Relaxed surfaces of PbSn3Se4 (Pm-3m)

Miller indices refer to the conventional cell with roughly a = 6.0 Å. A slab's termination, or an adsorbate's site, needn't be the most stable one. Unless it was free, the lattice is the bulk crystal's, which may come from another functional.

A (100) slab (3 Pb, 12 Se and 9 Sn atoms), relaxed in r2SCAN+rVV10 with the first 8 atoms held:
24
Lattice="6.0276 0 0 0 6.0276 0 0 0 29.4891" pbc="T T F"
Se 0 0 13.238
Sn 3.014 0 13.238
Sn 0 3.014 13.238
Se 3.014 3.014 13.238
Pb 0 0 16.251
Se 3.014 0 16.251
Se 0 3.014 16.251
Sn 3.014 3.014 16.251
Se 0 0 7.194
Sn 3.014 0 7.244
Sn 0 3.014 7.244
Se 3.014 3.014 7.286
Se 3.014 0 10.006
Se 0 3.014 10.006
Sn 3.014 3.014 10.018
Pb 0 0 10.066
Sn 3.014 0 19.441
Sn 0 3.014 19.441
Se 0 0 19.468
Se 3.014 3.014 19.491
Se 3.014 0 22.207
Se 0 3.014 22.207
Sn 3.014 3.014 22.224
Pb 0 0 22.322

A (110) slab (3 Pb, 12 Se and 9 Sn atoms), relaxed in r2SCAN+rVV10:
24
Lattice="6.0276 0 0 0 8.5243 0 0 0 27.2065" pbc="T T F"
Se 0 2.09 7.23
Sn 3.014 2.154 7.359
Sn 0 0.152 9.098
Se 3.014 0.161 9.223
Pb 0 4.216 9.201
Se 3.014 4.148 9.266
Se 0 2.032 11.136
Sn 3.014 2.106 11.234
Se 0 6.309 11.62
Sn 3.014 6.379 11.607
Pb 0 0.007 13.603
Sn 0 4.397 13.603
Se 3.014 4.406 13.603
Se 3.014 8.417 13.603
Se 0 6.309 15.586
Sn 3.014 6.379 15.6
Sn 3.014 2.106 15.973
Se 0 2.032 16.07
Se 3.014 4.148 17.941
Se 3.014 0.161 17.984
Pb 0 4.216 18.006
Sn 0 0.152 18.109
Sn 3.014 2.154 19.847
Se 0 2.09 19.976

A (310) slab (6 Pb, 24 Se and 18 Sn atoms), relaxed in r2SCAN+rVV10 with the first 20 atoms held:
48
Lattice="6.0276 0 0 0 19.061 0 0 0 25.8566" pbc="T T F"
Se 0 8.577 11.022
Sn 3.014 8.577 11.022
Se 0 18.108 11.022
Sn 3.014 18.108 11.022
Sn 0 5.718 11.975
Se 3.014 5.718 11.975
Pb 0 15.249 11.975
Se 3.014 15.249 11.975
Se 0 2.859 12.928
Sn 3.014 2.859 12.928
Se 0 12.39 12.928
Sn 3.014 12.39 12.928
Sn 0 0 13.881
Se 3.014 0 13.881
Pb 0 9.531 13.881
Se 3.014 9.531 13.881
Se 0 6.671 14.834
Sn 3.014 6.671 14.834
Se 0 16.202 14.834
Sn 3.014 16.202 14.834
Se 0 0.792 7.282
Sn 3.014 0.793 7.402
Pb 0 7.679 8.338
Sn 0 17.315 8.303
Se 3.014 17.275 8.309
Se 3.014 7.654 8.393
Se 0 4.987 9.203
Sn 3.014 5.04 9.235
Se 0 14.233 9.242
Sn 3.014 14.26 9.359
Pb 0 1.931 9.869
Se 3.014 1.783 9.961
Sn 0 11.66 10.234
Se 3.014 11.537 10.287
Se 3.014 3.723 15.592
Pb 0 3.695 15.677
Se 3.014 13.495 15.912
Sn 0 13.417 16.004
Se 0 0.886 16.531
Sn 3.014 0.958 16.477
Sn 3.014 10.206 16.646
Se 0 10.239 16.777
Se 3.014 7.597 17.441
Sn 0 7.63 17.456
Se 3.014 17.045 17.583
Pb 0 17.057 17.626
Se 0 14.286 18.525
Sn 3.014 14.43 18.459

A (210) slab (4 Pb, 16 Se and 12 Sn atoms), relaxed in r2SCAN+rVV10 with the first 16 atoms held:
32
Lattice="6.0276 0 0 0 13.4782 0 0 0 23.8547" pbc="T T F"
Se 0 5.391 9.906
Sn 3.014 5.391 9.906
Sn 0 12.13 9.906
Se 3.014 12.13 9.906
Pb 0 2.696 11.253
Se 3.014 2.696 11.253
Se 0 9.435 11.253
Sn 3.014 9.435 11.253
Se 0 0 12.601
Sn 3.014 0 12.601
Sn 0 6.739 12.601
Se 3.014 6.739 12.601
Se 0 4.043 13.949
Sn 3.014 4.043 13.949
Pb 0 10.783 13.949
Se 3.014 10.783 13.949
Se 0 10.945 7.434
Sn 0 4.07 7.471
Se 3.014 4.129 7.458
Sn 3.014 10.84 7.487
Se 0 1.562 8.503
Pb 0 8.324 8.546
Sn 3.014 1.642 8.594
Se 3.014 8.31 8.618
Se 3.014 1.12 15.222
Sn 3.014 7.8 15.227
Se 0 7.88 15.217
Sn 0 1.05 15.258
Se 3.014 5.31 16.415
Sn 3.014 12.107 16.379
Pb 0 5.333 16.461
Se 0 12.138 16.508
